Relaxed structures: P4/mbm Mo3B2(100) on Pnma TiSi(001)

5 cells of Mo3B2(100) on 4 of TiSi(001), with [01-1] along [100]; the film is strained by +4.5% and −4.5% in the plane and +0.2% along its normal. The learned potential PET-MAD placed the film on the substrate, for up to three pairs of terminations. DFT then relaxed up to 6 Å on each side of the interface, with the rest of the substrate held and the rest of the film rigid, and the same atoms of each slab alone.

The interface (40 B, 60 Mo, 40 Si and 40 Ti atoms), relaxed in r2SCAN+rVV10:
180
Lattice="0 6.4998 0 -14.5077 0 0 0 0 38.4" pbc="T T F"
Si -11.789 0.216 7.464
Si -8.162 0.216 7.464
Si -4.535 0.216 7.464
Si -0.908 0.216 7.464
Ti -13.604 1.908 7.562
Ti -9.977 1.908 7.562
Ti -6.35 1.908 7.562
Ti -2.723 1.908 7.562
Si -11.79 3.554 8.389
Si -8.163 3.554 8.389
Si -4.536 3.554 8.389
Si -0.909 3.554 8.389
Ti -13.603 5.382 8.624
Ti -9.976 5.382 8.624
Ti -6.349 5.382 8.624
Ti -2.722 5.382 8.624
Ti -11.789 1.163 9.912
Ti -8.162 1.163 9.912
Ti -4.535 1.163 9.912
Ti -0.908 1.163 9.912
Si -13.602 2.981 9.947
Si -9.975 2.981 9.947
Si -6.348 2.981 9.947
Si -2.721 2.981 9.947
Si -13.602 6.213 11.023
Si -9.975 6.213 11.023
Si -6.348 6.213 11.023
Si -2.721 6.213 11.023
Ti -11.788 4.403 11.072
Ti -8.161 4.403 11.072
Ti -4.534 4.403 11.072
Ti -0.907 4.403 11.072
Si -11.787 0.286 12.442
Si -8.161 0.286 12.442
Si -4.534 0.286 12.442
Si -0.907 0.286 12.442
Ti -13.601 2.107 12.359
Ti -9.974 2.107 12.359
Ti -6.347 2.107 12.359
Ti -2.72 2.107 12.359
Si -11.787 3.536 13.492
Si -8.161 3.536 13.492
Si -4.534 3.536 13.492
Si -0.907 3.536 13.492
Ti -2.715 5.339 13.558
Ti -13.602 5.363 13.603
Ti -9.971 5.356 13.598
Ti -6.348 5.365 13.593
Ti -11.769 1.129 14.837
Ti -8.156 1.123 14.799
Ti -4.529 1.139 14.848
Ti -0.874 1.14 14.853
Si -13.587 2.949 14.918
Si -6.35 2.966 14.894
Si -2.699 2.928 14.98
Si -9.966 2.96 15.011
Si -2.7 6.2 15.929
Ti -11.822 4.404 16.025
Ti -4.5 4.384 15.976
Si -6.319 6.255 16.036
Ti -0.864 4.38 16.054
Si -10.005 6.199 16.055
Si -13.513 6.252 16.087
Ti -8.089 4.387 16.154
Ti -6.078 2.186 17.219
Si -0.911 0.267 17.346
Si -8.219 0.548 17.279
Ti -13.588 2.088 17.322
Si -4.474 0.117 17.48
Ti -10.514 1.88 17.479
Ti -2.786 2.044 17.516
Ti -2.443 4.931 18.279
Si -8.227 2.763 18.351
Si -11.756 3.865 18.447
Si -4.731 3.841 18.508
Ti -13.988 5.045 18.568
Ti -9.432 5.378 18.809
Si -11.809 6.433 18.889
Ti -6.562 0.233 19.084
Si -0.765 2.992 19.207
Mo -1.171 0.621 19.792
Mo -12.834 2.098 19.83
Mo -6.973 4.379 19.806
Mo -4.138 5.917 19.918
Mo -9.967 3.121 19.992
B -2.256 2.516 20.598
B -10.975 5.109 20.637
B -13.877 3.922 20.704
B -8.12 6.353 20.653
B -5.229 1.23 20.751
Mo -10.411 0.786 21.003
Mo -7.476 2.046 20.995
Mo -4.557 3.424 21.009
Mo -1.617 4.746 20.97
Mo -13.311 6.1 21.029
Mo -3.1 0.809 21.875
Mo -0.225 2.125 21.917
Mo -8.919 4.671 21.913
Mo -6.046 5.962 21.921
Mo -11.857 3.42 21.961
B -6.652 3.815 22.213
B -3.758 5.141 22.221
B -0.851 6.481 22.232
B -12.472 1.284 22.269
B -9.558 2.521 22.28
Mo -8.436 0.531 22.916
Mo -5.521 1.84 22.94
Mo -2.622 3.156 22.9
Mo -14.236 4.476 22.946
Mo -11.311 5.764 22.923
B -1.492 1.142 23.606
B -13.111 2.443 23.629
B -10.189 3.739 23.622
B -7.293 5.021 23.605
B -4.39 6.333 23.598
Mo -13.749 0.297 23.993
Mo -10.854 1.598 23.987
Mo -7.942 2.876 23.981
Mo -5.042 4.186 23.984
Mo -2.159 5.502 23.951
Mo -6.509 0.292 24.903
Mo -3.597 1.605 24.897
Mo -0.701 2.904 24.897
Mo -12.303 4.205 24.908
Mo -9.405 5.497 24.904
B -8.741 1.138 25.275
B -5.842 2.436 25.279
B -2.942 3.744 25.263
B -0.039 5.043 25.284
B -11.64 6.341 25.276
Mo -1.183 0.544 25.945
Mo -12.789 1.844 25.945
Mo -9.887 3.144 25.945
Mo -6.986 4.444 25.945
Mo -4.085 5.744 25.945
B -5.208 1.254 26.61
B -2.306 2.554 26.61
B -13.912 3.854 26.61
B -11.011 5.154 26.61
B -8.109 6.454 26.61
Mo -10.375 0.816 26.971
Mo -7.473 2.116 26.971
Mo -4.572 3.416 26.971
Mo -1.67 4.716 26.971
Mo -13.276 6.016 26.971
Mo -3.108 0.772 27.872
Mo -0.206 2.072 27.872
Mo -11.812 3.372 27.872
Mo -8.911 4.672 27.872
Mo -6.009 5.972 27.872
B -12.455 1.233 28.356
B -9.553 2.533 28.356
B -6.652 3.833 28.356
B -3.75 5.132 28.356
B -0.848 6.432 28.356
Mo -8.429 0.522 28.918
Mo -5.527 1.822 28.918
Mo -2.626 3.122 28.918
Mo -14.232 4.422 28.918
Mo -11.33 5.722 28.918
B -1.501 1.126 29.626
B -13.108 2.425 29.626
B -10.206 3.726 29.626
B -7.304 5.026 29.626
B -4.403 6.325 29.626
Mo -13.753 0.303 30.055
Mo -10.852 1.603 30.055
Mo -7.95 2.902 30.055
Mo -5.049 4.202 30.055
Mo -2.147 5.503 30.055
Mo -6.551 0.328 30.77
Mo -3.65 1.628 30.77
Mo -0.748 2.928 30.77
Mo -12.354 4.228 30.77
Mo -9.453 5.528 30.77
B -8.709 1.05 31.079
B -5.808 2.35 31.079
B -2.906 3.65 31.079
B -0.004 4.95 31.079
B -11.611 6.25 31.079

The strained slab of P4/mbm Mo3B2(100) alone (40 B and 60 Mo atoms), relaxed in r2SCAN+rVV10:
100
Lattice="0 6.4998 0 -14.5077 0 0 0 0 25.6" pbc="T T F"
Mo -1.078 0.501 7.247
Mo -12.683 1.802 7.247
Mo -9.784 3.101 7.247
Mo -6.879 4.402 7.247
Mo -3.981 5.701 7.247
B -5.013 1.085 7.953
B -2.112 2.385 7.953
B -13.718 3.685 7.953
B -10.816 4.985 7.953
B -7.915 6.285 7.953
Mo -10.324 0.7 8.292
Mo -7.423 2 8.292
Mo -4.521 3.299 8.292
Mo -1.619 4.6 8.292
Mo -13.225 5.9 8.292
Mo -3.015 0.655 9.126
Mo -0.114 1.955 9.126
Mo -11.72 3.255 9.126
Mo -8.819 4.555 9.126
Mo -5.917 5.855 9.126
B -12.363 1.106 9.495
B -9.462 2.406 9.495
B -6.56 3.706 9.494
B -3.659 5.006 9.494
B -0.757 6.306 9.495
Mo -8.321 0.415 10.179
Mo -5.419 1.715 10.179
Mo -2.518 3.014 10.179
Mo -14.124 4.315 10.179
Mo -11.222 5.615 10.179
B -1.385 1.012 10.868
B -12.991 2.312 10.868
B -10.089 3.612 10.868
B -7.188 4.912 10.868
B -4.286 6.212 10.868
Mo -13.668 0.18 11.218
Mo -10.766 1.48 11.218
Mo -7.865 2.78 11.217
Mo -4.963 4.08 11.218
Mo -2.062 5.38 11.218
Mo -6.408 0.182 12.152
Mo -3.507 1.482 12.152
Mo -0.605 2.782 12.152
Mo -12.211 4.082 12.153
Mo -9.31 5.382 12.152
B -8.642 1.023 12.529
B -5.74 2.323 12.529
B -2.838 3.623 12.529
B -14.444 4.923 12.529
B -11.543 6.223 12.53
Mo -1.082 0.424 13.194
Mo -12.688 1.724 13.194
Mo -9.787 3.024 13.194
Mo -6.885 4.324 13.194
Mo -3.984 5.624 13.194
B -5.107 1.134 13.86
B -2.206 2.434 13.86
B -13.812 3.734 13.86
B -10.91 5.034 13.86
B -8.009 6.333 13.86
Mo -10.274 0.696 14.22
Mo -7.372 1.996 14.22
Mo -4.471 3.296 14.22
Mo -1.569 4.595 14.22
Mo -13.176 5.895 14.22
Mo -3.007 0.652 15.121
Mo -0.106 1.952 15.121
Mo -11.712 3.252 15.121
Mo -8.81 4.552 15.121
Mo -5.909 5.852 15.121
B -12.354 1.112 15.605
B -9.453 2.412 15.605
B -6.551 3.712 15.605
B -3.649 5.012 15.605
B -0.748 6.312 15.605
Mo -8.328 0.402 16.168
Mo -5.427 1.702 16.168
Mo -2.525 3.002 16.168
Mo -14.131 4.302 16.168
Mo -11.23 5.602 16.168
B -1.401 1.005 16.875
B -13.007 2.305 16.875
B -10.105 3.605 16.875
B -7.204 4.905 16.875
B -4.302 6.205 16.875
Mo -13.653 0.182 17.304
Mo -10.751 1.482 17.304
Mo -7.85 2.782 17.304
Mo -4.948 4.082 17.304
Mo -2.046 5.382 17.304
Mo -6.451 0.208 18.02
Mo -3.549 1.508 18.02
Mo -0.648 2.808 18.02
Mo -12.254 4.107 18.02
Mo -9.352 5.407 18.02
B -8.608 0.93 18.328
B -5.707 2.23 18.328
B -2.805 3.53 18.328
B -14.411 4.83 18.328
B -11.51 6.13 18.328

The interface (40 B, 60 Mo, 40 Si and 40 Ti atoms), relaxed in r2SCAN+rVV10:
180
Lattice="0 6.4998 0 -14.5077 0 0 0 0 38.4" pbc="T T F"
Si -11.789 0.216 7.521
Si -8.162 0.216 7.521
Si -4.535 0.216 7.521
Si -0.908 0.216 7.521
Ti -13.604 1.908 7.619
Ti -9.977 1.908 7.619
Ti -6.35 1.908 7.619
Ti -2.723 1.908 7.619
Si -11.79 3.554 8.446
Si -8.163 3.554 8.446
Si -4.536 3.554 8.446
Si -0.909 3.554 8.446
Ti -13.603 5.382 8.681
Ti -9.976 5.382 8.681
Ti -6.349 5.382 8.681
Ti -2.722 5.382 8.681
Ti -11.789 1.163 9.969
Ti -8.162 1.163 9.969
Ti -4.535 1.163 9.969
Ti -0.908 1.163 9.969
Si -13.602 2.981 10.004
Si -9.975 2.981 10.004
Si -6.348 2.981 10.004
Si -2.721 2.981 10.004
Ti -11.788 4.403 11.128
Ti -8.161 4.403 11.128
Ti -4.534 4.403 11.128
Ti -0.907 4.403 11.128
Si -13.602 6.213 11.08
Si -9.975 6.213 11.08
Si -6.348 6.213 11.08
Si -2.721 6.213 11.08
Ti -13.601 2.107 12.416
Ti -9.974 2.107 12.416
Ti -6.347 2.107 12.416
Ti -2.72 2.107 12.416
Si -11.787 0.286 12.499
Si -8.161 0.286 12.499
Si -4.534 0.286 12.499
Si -0.907 0.286 12.499
Si -11.787 3.536 13.549
Si -8.161 3.536 13.549
Si -4.534 3.536 13.549
Si -0.907 3.536 13.549
Ti -13.601 5.349 13.635
Ti -9.977 5.343 13.622
Ti -6.337 5.354 13.607
Ti -2.719 5.381 13.661
Ti -11.8 1.132 14.901
Ti -0.917 1.15 14.928
Ti -8.157 1.157 14.903
Ti -4.474 1.166 14.911
Si -13.612 2.948 15.021
Si -9.977 2.933 15.031
Si -6.324 2.962 15.011
Si -2.71 3.004 14.994
Ti -8.138 4.414 16.03
Ti -4.539 4.504 16.002
Si -13.604 6.188 16.034
Si -9.931 6.225 16.014
Si -6.337 6.335 15.966
Ti -11.803 4.344 16.147
Si -2.7 6.264 16.138
Ti -0.91 4.396 16.18
Si -11.825 0.265 17.448
Ti -9.782 1.913 17.44
Ti -2.867 2.183 17.381
Si -0.837 0.357 17.494
Ti -13.559 2.087 17.475
Ti -6.138 2.335 17.541
Si -4.577 0.267 17.624
Ti -10.221 5.153 18.268
Ti -7.04 5.885 18.288
Si -8.226 3.688 18.474
Si -4.635 4.329 18.515
Si -1.01 3.368 18.551
Ti -13.529 5.031 18.618
Si -11.595 3.119 18.729
Ti -2.37 5.525 18.871
Si -7.62 1.574 19.517
Mo -0.676 1.246 19.912
Mo -12.012 0.243 20.034
Mo -3.498 2.595 20.077
Mo -6.356 3.906 20.262
B -11.344 4.521 20.344
Mo -9.053 5.286 20.352
B -2.743 0.54 20.555
B -5.629 1.831 20.579
B -8.513 3.181 20.647
B -14.284 5.845 20.551
Mo -12.63 2.595 20.943
Mo -9.661 1.233 21.01
Mo -0.913 3.83 20.968
Mo -3.866 5.054 20.983
Mo -6.676 6.393 21.117
B -13.693 0.56 21.686
B -2.074 1.788 21.697
B -10.816 5.717 21.743
B -4.968 3.037 21.816
B -7.835 4.365 21.933
Mo -13.034 4.875 22.086
Mo -4.353 0.88 22.197
Mo -10.203 3.529 22.202
Mo -1.449 6.119 22.175
Mo -7.259 2.185 22.289
Mo -11.595 0.983 23.003
Mo -14.49 2.265 22.966
Mo -2.846 3.55 22.99
Mo -5.74 4.822 23.084
Mo -8.658 6.172 23.108
B -9.347 1.785 23.446
B -12.252 3.1 23.392
B -0.613 4.389 23.411
B -3.506 5.663 23.434
B -6.414 0.449 23.484
Mo -2.37 1.19 24.094
Mo -5.267 2.469 24.129
Mo -11.113 5.107 24.084
Mo -13.983 6.407 24.068
Mo -8.207 3.787 24.152
B -12.869 1.902 24.723
B -1.241 3.193 24.726
B -4.117 4.481 24.746
B -9.976 0.597 24.757
B -7.043 5.777 24.778
Mo -13.495 4.057 25.138
Mo -4.759 0.141 25.182
Mo -7.671 1.452 25.204
Mo -10.609 2.752 25.165
Mo -1.87 5.347 25.16
Mo -12.048 0.143 26.061
Mo -0.442 1.443 26.061
Mo -3.343 2.743 26.061
Mo -6.245 4.043 26.061
Mo -9.146 5.343 26.061
B -2.701 0.599 26.456
B -5.603 1.899 26.456
B -8.504 3.199 26.456
B -11.406 4.499 26.456
B -14.307 5.799 26.456
Mo -9.636 1.187 27.077
Mo -12.537 2.487 27.077
Mo -0.931 3.787 27.077
Mo -3.833 5.087 27.077
Mo -6.734 6.387 27.077
B -13.67 0.465 27.775
B -2.064 1.765 27.775
B -4.965 3.065 27.775
B -7.867 4.365 27.775
B -10.768 5.665 27.775
Mo -4.322 0.953 28.197
Mo -7.224 2.252 28.197
Mo -10.125 3.552 28.197
Mo -13.027 4.852 28.197
Mo -1.421 6.152 28.197
Mo -11.596 0.903 28.998
Mo -14.498 2.203 28.998
Mo -2.891 3.503 28.998
Mo -5.793 4.803 28.998
Mo -8.694 6.103 28.998
B -6.408 0.49 29.395
B -9.309 1.79 29.395
B -12.211 3.09 29.395
B -0.605 4.39 29.395
B -3.506 5.69 29.395
Mo -2.4 1.204 30.205
Mo -5.302 2.504 30.205
Mo -8.203 3.804 30.205
Mo -11.105 5.104 30.205
Mo -14.007 6.403 30.205
B -9.907 0.614 30.603
B -12.808 1.914 30.603
B -1.202 3.214 30.603
B -4.104 4.514 30.603
B -7.005 5.814 30.603
Mo -4.863 0.034 30.954
Mo -7.764 1.333 30.954
Mo -10.666 2.634 30.954
Mo -13.567 3.933 30.954
Mo -1.961 5.233 30.954

The strained slab of P4/mbm Mo3B2(100) alone (40 B and 60 Mo atoms), relaxed in r2SCAN+rVV10:
100
Lattice="0 6.4998 0 -14.5077 0 0 0 0 24" pbc="T T F"
Mo -12.036 0.024 6.668
Mo -0.43 1.324 6.668
Mo -3.331 2.624 6.668
Mo -6.233 3.924 6.668
Mo -9.134 5.224 6.668
B -2.613 0.564 7
B -5.515 1.864 7
B -8.416 3.164 7
B -11.318 4.464 7
B -14.219 5.764 7
Mo -9.603 1.193 7.356
Mo -12.505 2.493 7.356
Mo -0.898 3.793 7.356
Mo -3.8 5.093 7.356
Mo -6.701 6.393 7.356
B -13.608 0.439 8.215
B -2.002 1.74 8.215
B -4.903 3.039 8.215
B -7.805 4.339 8.215
B -10.707 5.639 8.215
Mo -4.314 0.841 8.632
Mo -7.215 2.141 8.632
Mo -10.117 3.441 8.632
Mo -13.019 4.741 8.632
Mo -1.413 6.041 8.632
Mo -11.52 0.916 9.398
Mo -14.422 2.216 9.398
Mo -2.816 3.516 9.398
Mo -5.717 4.816 9.398
Mo -8.619 6.116 9.398
B -6.368 0.423 9.837
B -9.27 1.723 9.837
B -12.171 3.023 9.837
B -0.565 4.323 9.837
B -3.467 5.623 9.837
Mo -2.323 1.14 10.507
Mo -5.224 2.44 10.507
Mo -8.126 3.74 10.507
Mo -11.027 5.04 10.507
Mo -13.929 6.34 10.507
B -9.894 0.536 11.136
B -12.796 1.836 11.136
B -1.19 3.136 11.136
B -4.091 4.436 11.136
B -6.993 5.736 11.136
Mo -4.721 0.09 11.58
Mo -7.623 1.39 11.58
Mo -10.525 2.69 11.58
Mo -13.426 3.99 11.58
Mo -1.82 5.29 11.58
Mo -11.99 0.089 12.459
Mo -0.384 1.389 12.459
Mo -3.285 2.689 12.459
Mo -6.187 3.989 12.459
Mo -9.088 5.288 12.459
B -2.643 0.544 12.854
B -5.545 1.844 12.854
B -8.446 3.144 12.854
B -11.348 4.444 12.854
B -14.249 5.744 12.854
Mo -9.578 1.132 13.475
Mo -12.479 2.432 13.475
Mo -0.873 3.732 13.475
Mo -3.775 5.032 13.475
Mo -6.676 6.332 13.475
B -13.612 0.411 14.172
B -2.006 1.711 14.172
B -4.907 3.011 14.172
B -7.809 4.311 14.172
B -10.71 5.611 14.172
Mo -4.264 0.898 14.595
Mo -7.166 2.198 14.595
Mo -10.067 3.498 14.595
Mo -12.969 4.798 14.595
Mo -1.363 6.098 14.595
Mo -11.538 0.848 15.396
Mo -14.44 2.148 15.396
Mo -2.833 3.448 15.396
Mo -5.735 4.748 15.396
Mo -8.636 6.048 15.396
B -6.35 0.436 15.792
B -9.251 1.736 15.792
B -12.153 3.035 15.792
B -0.547 4.335 15.792
B -3.448 5.635 15.792
Mo -2.342 1.149 16.603
Mo -5.244 2.449 16.603
Mo -8.145 3.749 16.603
Mo -11.047 5.049 16.603
Mo -13.948 6.349 16.603
B -9.849 0.56 17
B -12.75 1.86 17
B -1.144 3.16 17
B -4.046 4.46 17
B -6.947 5.76 17
Mo -7.706 1.279 17.352
Mo -10.608 2.579 17.352
Mo -13.509 3.879 17.352
Mo -1.903 5.179 17.352
Mo -4.805 6.479 17.352

The interface (40 B, 60 Mo, 40 Si and 40 Ti atoms), relaxed in r2SCAN+rVV10:
180
Lattice="0 6.4998 0 -14.5077 0 0 0 0 38.4" pbc="T T F"
Si -11.789 0.216 7.526
Si -8.162 0.216 7.526
Si -4.535 0.216 7.526
Si -0.908 0.216 7.526
Ti -13.604 1.908 7.624
Ti -9.977 1.908 7.624
Ti -6.35 1.908 7.624
Ti -2.723 1.908 7.624
Si -11.79 3.554 8.451
Si -8.163 3.554 8.451
Si -4.536 3.554 8.451
Si -0.909 3.554 8.451
Ti -13.603 5.382 8.686
Ti -9.976 5.382 8.686
Ti -6.349 5.382 8.686
Ti -2.722 5.382 8.686
Ti -11.789 1.163 9.974
Ti -8.162 1.163 9.974
Ti -4.535 1.163 9.974
Ti -0.908 1.163 9.974
Si -13.602 2.981 10.009
Si -9.975 2.981 10.009
Si -6.348 2.981 10.009
Si -2.721 2.981 10.009
Ti -11.788 4.403 11.133
Ti -8.161 4.403 11.133
Ti -4.534 4.403 11.133
Ti -0.907 4.403 11.133
Si -13.602 6.213 11.085
Si -9.975 6.213 11.085
Si -6.348 6.213 11.085
Si -2.721 6.213 11.085
Ti -13.601 2.107 12.421
Ti -9.974 2.107 12.421
Ti -6.347 2.107 12.421
Ti -2.72 2.107 12.421
Si -11.787 0.286 12.504
Si -8.161 0.286 12.504
Si -4.534 0.286 12.504
Si -0.907 0.286 12.504
Si -11.787 3.536 13.554
Si -8.161 3.536 13.554
Si -4.534 3.536 13.554
Si -0.907 3.536 13.554
Ti -2.72 5.34 13.607
Ti -13.603 5.367 13.658
Ti -9.973 5.371 13.676
Ti -6.353 5.379 13.663
Ti -11.777 1.156 14.915
Ti -8.206 1.161 14.866
Ti -4.549 1.161 14.886
Ti -0.872 1.183 14.892
Si -13.579 2.977 15.032
Si -6.36 2.962 15.031
Si -2.727 2.924 15.065
Si -9.986 3.005 15.056
Ti -4.514 4.496 15.893
Si -2.686 6.277 15.965
Ti -0.917 4.377 16.077
Ti -8.133 4.509 16.079
Si -10.03 6.25 16.13
Si -13.559 6.282 16.089
Si -6.363 6.362 16.103
Ti -11.815 4.397 16.274
Si -0.949 0.436 17.444
Si -8.234 0.649 17.418
Si -4.436 0.093 17.53
Ti -10.406 2.019 17.528
Ti -13.326 2.11 17.459
Ti -6.032 2.122 17.519
Ti -3.144 2.177 17.759
Si -8.202 3.115 18.179
Si -5.019 4.271 18.241
Ti -2.507 4.891 18.217
Si -11.794 6.408 18.224
Ti -14.012 4.985 18.268
Si -0.876 2.902 18.718
Ti -9.428 5.278 18.665
Si -11.702 3.828 18.892
Ti -6.49 6.36 18.953
B -10.209 0.728 19.698
B -7.26 1.942 19.695
B -4.197 3.317 19.771
B -1.135 4.645 19.872
B -13.098 6.041 19.898
Mo -0.849 0.421 19.988
Mo -12.382 1.635 20.094
Mo -6.814 4.156 20.141
Mo -9.627 2.87 20.198
Mo -4.002 5.659 20.16
Mo -5.252 1.587 20.907
Mo -2.283 2.891 20.89
Mo -8.182 0.244 20.966
Mo -13.819 4.141 20.99
Mo -11.015 5.435 20.982
B -8.788 4.632 21.341
B -5.938 5.933 21.336
B -2.947 0.75 21.354
B -14.504 2.019 21.39
B -11.633 3.322 21.409
Mo -1.814 5.249 21.949
Mo -13.444 0.029 22.028
Mo -10.568 1.287 22.02
Mo -7.625 2.603 22.014
Mo -4.707 3.95 21.98
B -6.496 0.615 22.647
B -3.57 1.924 22.621
B -0.67 3.224 22.65
B -12.277 4.508 22.704
B -9.418 5.788 22.673
Mo -1.331 1.082 23.041
Mo -12.921 2.352 23.09
Mo -10.025 3.645 23.089
Mo -7.135 4.965 23.066
Mo -4.239 6.298 23.069
Mo -2.795 3.672 23.936
Mo -8.588 1.055 23.977
Mo -5.698 2.369 23.967
Mo -14.415 4.965 23.965
Mo -11.496 6.253 23.991
B -5.031 4.514 24.342
B -2.138 5.818 24.337
B -13.746 0.608 24.373
B -10.835 1.911 24.366
B -7.932 3.211 24.354
Mo -6.186 0.022 25.02
Mo -3.284 1.322 25.02
Mo -0.383 2.622 25.02
Mo -11.989 3.922 25.02
Mo -9.088 5.222 25.02
B -10.214 0.735 25.687
B -7.312 2.035 25.687
B -4.41 3.335 25.687
B -1.509 4.635 25.687
B -13.115 5.935 25.687
Mo -0.862 0.281 26.055
Mo -12.468 1.58 26.055
Mo -9.567 2.88 26.055
Mo -6.665 4.18 26.055
Mo -3.764 5.48 26.055
Mo -8.113 0.274 26.977
Mo -5.211 1.574 26.977
Mo -2.31 2.874 26.977
Mo -13.916 4.174 26.977
Mo -11.014 5.474 26.977
B -2.96 0.74 27.337
B -0.059 2.04 27.337
B -11.665 3.34 27.337
B -8.764 4.64 27.337
B -5.862 5.94 27.337
Mo -13.435 0.027 28.017
Mo -10.534 1.327 28.017
Mo -7.632 2.627 28.017
Mo -4.731 3.927 28.017
Mo -1.829 5.227 28.017
B -6.524 0.654 28.728
B -3.622 1.954 28.728
B -0.72 3.254 28.728
B -12.327 4.554 28.728
B -9.425 5.854 28.728
Mo -1.36 1.103 29.084
Mo -12.966 2.403 29.084
Mo -10.065 3.703 29.084
Mo -7.163 5.003 29.084
Mo -4.262 6.303 29.084
Mo -8.592 1.09 29.91
Mo -5.69 2.39 29.91
Mo -2.789 3.69 29.91
Mo -14.395 4.99 29.91
Mo -11.493 6.29 29.91
B -13.815 0.647 30.277
B -10.914 1.948 30.277
B -8.012 3.248 30.277
B -5.111 4.547 30.277
B -2.209 5.847 30.277
Mo -3.248 1.196 30.939
Mo -0.346 2.495 30.939
Mo -11.952 3.795 30.939
Mo -9.051 5.095 30.939
Mo -6.149 6.395 30.939

The strained slab of P4/mbm Mo3B2(100) alone (40 B and 60 Mo atoms), relaxed in r2SCAN+rVV10:
100
Lattice="0 6.4998 0 -14.5077 0 0 0 0 25.6" pbc="T T F"
B -10.222 0.804 7.247
B -7.321 2.104 7.247
B -4.419 3.404 7.247
B -1.517 4.704 7.247
B -13.124 6.003 7.247
Mo -0.804 0.231 7.588
Mo -12.41 1.531 7.588
Mo -9.509 2.831 7.588
Mo -6.607 4.131 7.588
Mo -3.705 5.431 7.588
Mo -8.122 0.271 8.301
Mo -5.221 1.571 8.301
Mo -2.319 2.871 8.301
Mo -13.925 4.171 8.301
Mo -11.024 5.471 8.301
B -2.968 0.749 8.682
B -0.066 2.049 8.682
B -11.672 3.349 8.682
B -8.771 4.649 8.682
B -5.869 5.949 8.682
Mo -13.447 0.042 9.421
Mo -10.546 1.342 9.421
Mo -7.644 2.642 9.421
Mo -4.743 3.942 9.421
Mo -1.841 5.242 9.421
B -6.494 0.62 9.994
B -3.592 1.92 9.994
B -0.691 3.22 9.994
B -12.297 4.52 9.994
B -9.396 5.82 9.994
Mo -1.339 1.089 10.463
Mo -12.945 2.389 10.463
Mo -10.043 3.689 10.463
Mo -7.142 4.989 10.463
Mo -4.24 6.289 10.463
Mo -8.588 1.05 11.378
Mo -5.686 2.35 11.378
Mo -2.785 3.65 11.378
Mo -14.391 4.95 11.378
Mo -11.489 6.25 11.378
B -13.753 0.621 11.736
B -10.852 1.921 11.736
B -7.95 3.221 11.736
B -5.049 4.521 11.736
B -2.147 5.821 11.736
Mo -6.191 0.026 12.408
Mo -3.289 1.325 12.408
Mo -0.388 2.626 12.408
Mo -11.994 3.926 12.408
Mo -9.092 5.225 12.408
B -10.219 0.738 13.075
B -7.317 2.038 13.075
B -4.415 3.338 13.075
B -1.514 4.638 13.075
B -13.12 5.938 13.075
Mo -0.867 0.284 13.443
Mo -12.473 1.584 13.443
Mo -9.572 2.884 13.443
Mo -6.67 4.184 13.443
Mo -3.769 5.484 13.443
Mo -8.118 0.278 14.365
Mo -5.216 1.578 14.365
Mo -2.315 2.878 14.365
Mo -13.921 4.178 14.365
Mo -11.019 5.478 14.365
B -2.966 0.743 14.725
B -0.064 2.043 14.725
B -11.67 3.343 14.725
B -8.769 4.643 14.725
B -5.867 5.943 14.725
Mo -13.44 0.03 15.405
Mo -10.539 1.33 15.405
Mo -7.637 2.63 15.405
Mo -4.736 3.93 15.405
Mo -1.834 5.23 15.405
B -6.528 0.658 16.116
B -3.627 1.958 16.116
B -0.725 3.258 16.116
B -12.332 4.558 16.116
B -9.43 5.857 16.116
Mo -1.365 1.106 16.472
Mo -12.971 2.406 16.472
Mo -10.07 3.706 16.472
Mo -7.168 5.006 16.472
Mo -4.267 6.306 16.472
Mo -8.597 1.094 17.298
Mo -5.695 2.394 17.298
Mo -2.794 3.694 17.298
Mo -14.4 4.994 17.298
Mo -11.498 6.293 17.298
B -13.82 0.651 17.665
B -10.919 1.951 17.665
B -8.017 3.251 17.665
B -5.116 4.551 17.665
B -2.214 5.851 17.665
Mo -3.253 1.199 18.327
Mo -0.351 2.499 18.327
Mo -11.957 3.799 18.327
Mo -9.056 5.099 18.327
Mo -6.154 6.399 18.327
